Relaxed structures from a DFT study of these cases:
- Pt (Fm-3m)
- pseudomorphic Pt on monolayer WS2

They can include metastable forms and reference structures, such as a clean host or a free molecule. Learned potentials proposed many of the starting structures, and made any amorphous part.

Whole layers (PtS2W), relaxed in r2SCAN+rVV10:
4
Lattice="3.1701 0 0 1.5851 2.7454 0 0 0 25.1" pbc="T T F"
S 1.585 1.138 1.916
W 3.17 0.224 3.471
S 1.585 1.187 5.071
Pt 3.17 1.112 6.874

Whole layers (PtS2W), relaxed in r2SCAN+rVV10:
4
Lattice="3.1701 0 0 1.5851 2.7454 0 0 0 25.1" pbc="T T F"
S 1.585 0.915 1.972
W 0 0 3.525
S 1.585 0.915 5.123
Pt 0 0 6.713

Whole layers (PtS2W, net moment 0.9 μB), relaxed in r2SCAN+rVV10:
4
Lattice="3.1701 0 0 1.5851 2.7454 0 0 0 25.1" pbc="T T F"
S 1.585 0.915 2.039
W 3.17 0 3.603
S 1.585 0.915 5.166
Pt 1.586 0.915 7.384

Whole layers (PtS2W), relaxed in r2SCAN+rVV10:
4
Lattice="3.1701 0 0 1.5851 2.7454 0 0 0 25.1" pbc="T T F"
S 1.591 0.918 1.981
W 0.006 0.003 3.536
S 1.549 0.894 5.136
Pt 3.986 2.302 6.939

Whole layers (PtS2W, net moment 0.7 μB), relaxed in PBEsol:
4
Lattice="3.1463 0 0 1.5732 2.7248 0 0 0 24.9115" pbc="T T F"
S 1.573 0.908 2.004
W 0 0 3.575
S 1.573 0.908 5.143
Pt 1.573 0.908 7.349

Whole layers (PtS2W, net moment 0.7 μB), relaxed in rev-vdW-DF2:
4
Lattice="3.1733 0 0 1.5866 2.7482 0 0 0 25.1254" pbc="T T F"
S 1.586 0.916 2.022
W 3.173 0 3.601
S 1.586 0.916 5.178
Pt 1.589 0.915 7.419

Whole layers (Pt2S2W), relaxed in r2SCAN+rVV10:
5
Lattice="3.1701 0 0 1.5851 2.7454 0 0 0 25.1" pbc="T T F"
S 1.585 1.111 1.901
W 3.17 0.196 3.453
S 1.585 1.166 5.067
Pt 3.17 1.03 6.935
Pt 1.585 0.355 8.85

Whole layers (Pt2S2W), relaxed in r2SCAN+rVV10:
5
Lattice="3.1701 0 0 1.5851 2.7454 0 0 0 25.1" pbc="T T F"
S 1.585 0.949 1.933
W 3.17 0.035 3.486
S 1.585 1 5.099
Pt 3.17 1.066 6.987
Pt 1.585 1.723 8.9

Whole layers (Pt2S2W, net moment 1.1 μB), relaxed in r2SCAN+rVV10:
5
Lattice="3.1701 0 0 1.5851 2.7454 0 0 0 25.1" pbc="T T F"
S 1.585 1.647 1.721
W 3.17 0.732 3.283
S 1.585 1.647 4.854
Pt 1.585 1.647 7.127
Pt 3.17 2.562 9.06

Whole layers (Pt2S2W), relaxed in r2SCAN+rVV10:
5
Lattice="3.1701 0 0 1.5851 2.7454 0 0 0 25.1" pbc="T T F"
S 1.585 0.915 1.999
W 0 0 3.554
S 1.585 0.915 5.154
Pt 0 0 6.723
Pt 3.17 1.83 8.613

Whole layers (Pt2S2W, net moment 1.1 μB), relaxed in r2SCAN+rVV10:
5
Lattice="3.1701 0 0 1.5851 2.7454 0 0 0 25.1" pbc="T T F"
S 2.061 0.458 1.762
W 2.061 2.288 3.324
S 2.061 0.458 4.893
Pt 2.059 0.458 7.165
Pt 2.061 2.288 9.101

Whole layers (Pt2S2W, net moment 1 μB), relaxed in PBEsol:
5
Lattice="3.1463 0 0 1.5732 2.7248 0 0 0 24.9115" pbc="T T F"
S 1.573 0.908 1.987
W 3.146 0 3.554
S 1.573 0.908 5.13
Pt 1.574 0.907 7.384
Pt 3.147 1.816 9.347

Whole layers (Pt2S2W, net moment 1 μB), relaxed in rev-vdW-DF2:
5
Lattice="3.1733 0 0 1.5866 2.7482 0 0 0 25.1254" pbc="T T F"
S 1.586 0.916 2.003
W 0 0 3.578
S 1.587 0.916 5.162
Pt 1.587 0.915 7.453
Pt 3.173 1.832 9.431

Whole layers (Pt3S2W), relaxed in r2SCAN+rVV10:
6
Lattice="3.1701 0 0 1.5851 2.7454 0 0 0 25.1" pbc="T T F"
S 1.579 0.917 2.035
W 3.164 0.002 3.598
S 1.579 0.917 5.17
Pt 1.591 0.913 7.477
Pt 1.591 2.744 9.406
Pt 1.591 0.914 11.258

Whole layers (Pt3S2W), relaxed in r2SCAN+rVV10:
6
Lattice="3.1701 0 0 1.5851 2.7454 0 0 0 25.1" pbc="T T F"
S 2.378 1.111 1.726
W 0.793 0.196 3.288
S 2.378 1.111 4.862
Pt 2.377 1.113 7.158
Pt 3.962 2.028 9.092
Pt 2.377 1.114 10.938

Whole layers (Pt3S2W), relaxed in r2SCAN+rVV10:
6
Lattice="3.1701 0 0 1.5851 2.7454 0 0 0 25.1" pbc="T T F"
S 2.379 0.96 1.749
W 0.794 0.044 3.311
S 2.379 0.96 4.885
Pt 2.376 0.96 7.215
Pt 3.961 1.875 9.131
Pt 0.79 0.044 10.973

Whole layers (Pt3S2W), relaxed in r2SCAN+rVV10:
6
Lattice="3.1701 0 0 1.5851 2.7454 0 0 0 25.1" pbc="T T F"
S 1.585 1.094 1.793
W 3.17 0.179 3.352
S 1.585 1.122 4.952
Pt 3.17 1.165 7.112
Pt 1.585 0.31 8.998
Pt 3.17 1.257 10.847

Whole layers (Pt3S2W), relaxed in r2SCAN+rVV10:
6
Lattice="3.1701 0 0 1.5851 2.7454 0 0 0 25.1" pbc="T T F"
S 1.585 1.258 1.78
W 3.17 0.343 3.341
S 1.585 1.276 4.931
Pt 3.17 1.332 7.217
Pt 1.585 0.462 9.073
Pt 1.585 2.287 10.914

Whole layers (Pt3S2W), relaxed in r2SCAN+rVV10:
6
Lattice="3.1701 0 0 1.5851 2.7454 0 0 0 25.1" pbc="T T F"
S 1.131 1.177 1.728
W 2.716 0.262 3.287
S 1.156 1.163 4.886
Pt 1.987 2.513 7.045
Pt 3.624 1.568 8.931
Pt 2.067 2.467 10.78

Whole layers (Pt3S2W), relaxed in r2SCAN+rVV10:
6
Lattice="3.1701 0 0 1.5851 2.7454 0 0 0 25.1" pbc="T T F"
S 1.449 1.752 1.677
W 3.034 0.837 3.239
S 1.449 1.752 4.812
Pt 1.457 1.756 7.149
Pt 3.042 0.841 9.068
Pt 3.042 2.671 10.913

Whole layers (Pt3S2W), relaxed in PBEsol:
6
Lattice="3.1463 0 0 1.5732 2.7248 0 0 0 24.9115" pbc="T T F"
S 1.575 0.907 1.98
W 1.575 2.723 3.547
S 1.575 0.907 5.125
Pt 1.572 0.909 7.429
Pt 3.145 1.817 9.375
Pt 3.145 0.001 11.242

Whole layers (Pt3S2W), relaxed in rev-vdW-DF2:
6
Lattice="3.1733 0 0 1.5866 2.7482 0 0 0 25.1254" pbc="T T F"
S 1.585 0.916 1.993
W 3.172 0 3.569
S 1.586 0.916 5.155
Pt 1.588 0.915 7.503
Pt 3.175 1.831 9.457
Pt 1.588 2.747 11.338
